Relaxed crystal structures

Ga2ZrI6 (R-3), relaxed in r2SCAN+rVV10:
{"group": "R-3", "cell": {"a": 7.72, "c": 19.798}, "sites": [["Ga", "6c", 0, 0, 0.3271], ["Zr", "3a", 0, 0, 0], ["I", "18f", -0.0184, 0.2938, 0.9158]]}

CaTh2I6 (C2/m), relaxed in r2SCAN+rVV10:
{"group": "C2/m", "cell": {"a": 22.606, "b": 4.029, "c": 10.518, "beta": 133.7}, "sites": [["Ca", "2a", 0, 0, 0], ["Th", "4i", 0.6868, 0, 0.009], ["I", "4i", 0.6415, 0, 0.2482], ["I", "4i", 0.3269, 0, 0.3141], ["I", "4i", 0.9692, 0, 0.2487]]}

SrTh2I6 (C2/m), relaxed in r2SCAN+rVV10:
{"group": "C2/m", "cell": {"a": 23.115, "b": 4.067, "c": 10.587, "beta": 134.25}, "sites": [["Sr", "2a", 0, 0, 0], ["Th", "4i", 0.6885, 0, 0.0096], ["I", "4i", 0.6502, 0, 0.2586], ["I", "4i", 0.327, 0, 0.3145], ["I", "4i", 0.9653, 0, 0.2512]]}

CaY2I6 (C2/m), relaxed in r2SCAN:
{"group": "C2/m", "cell": {"a": 16.894, "b": 4.23, "c": 10.655, "beta": 109.17}, "sites": [["Ca", "2a", 0, 0, 0], ["Y", "4i", 0.3134, 0, 0.6335], ["I", "4i", 0.041, 0, 0.3098], ["I", "4i", 0.3183, 0, 0.3446], ["I", "4i", 0.3592, 0, 0.9534]]}

Ca2ThI6 (C2/m), relaxed in r2SCAN+rVV10:
{"group": "C2/m", "cell": {"a": 23.35, "b": 4.13, "c": 7.255, "beta": 87.54}, "sites": [["Th", "2a", 0, 0, 0], ["Ca", "4i", 0.6659, 0, 0.0044], ["I", "4i", 0.5583, 0, 0.2776], ["I", "4i", 0.2225, 0, 0.2544], ["I", "4i", 0.8862, 0, 0.2599]]}

SrTh2I6 (C2/m), relaxed in r2SCAN+rVV10:
{"group": "C2/m", "cell": {"a": 23.106, "b": 4.067, "c": 9.202, "beta": 123.97}, "sites": [["Sr", "2a", 0, 0, 0], ["Th", "4i", 0.3165, 0, 0.0082], ["I", "4i", 0.4891, 0, 0.2554], ["I", "4i", 0.8435, 0, 0.312], ["I", "4i", 0.1713, 0, 0.2524]]}

SrTh2I6 (P-3m1), relaxed in r2SCAN+rVV10:
{"group": "P-3m1", "cell": {"a": 4.185, "c": 23.104}, "sites": [["Sr", "1a", 0, 0, 0], ["I", "2d", "1/3", "2/3", 0.0905], ["I", "2d", "1/3", "2/3", 0.7598], ["Th", "2d", "1/3", "2/3", 0.3329], ["I", "2d", "1/3", "2/3", 0.5745]]}

CaTh2I6 (P-3m1), relaxed in r2SCAN+rVV10:
{"group": "P-3m1", "cell": {"a": 4.132, "c": 22.948}, "sites": [["Ca", "1a", 0, 0, 0], ["I", "2d", "1/3", "2/3", 0.0839], ["I", "2d", "1/3", "2/3", 0.7644], ["Th", "2d", "1/3", "2/3", 0.3301], ["I", "2d", "1/3", "2/3", 0.5753]]}

CaTh2I6 (C2/m), relaxed in r2SCAN+rVV10:
{"group": "C2/m", "cell": {"a": 22.583, "b": 4.029, "c": 9.166, "beta": 123.49}, "sites": [["Ca", "2a", 0, 0, 0], ["Th", "4i", 0.3178, 0, 0.0071], ["I", "4i", 0.493, 0, 0.245], ["I", "4i", 0.8448, 0, 0.3119], ["I", "4i", 0.1669, 0, 0.2507]]}
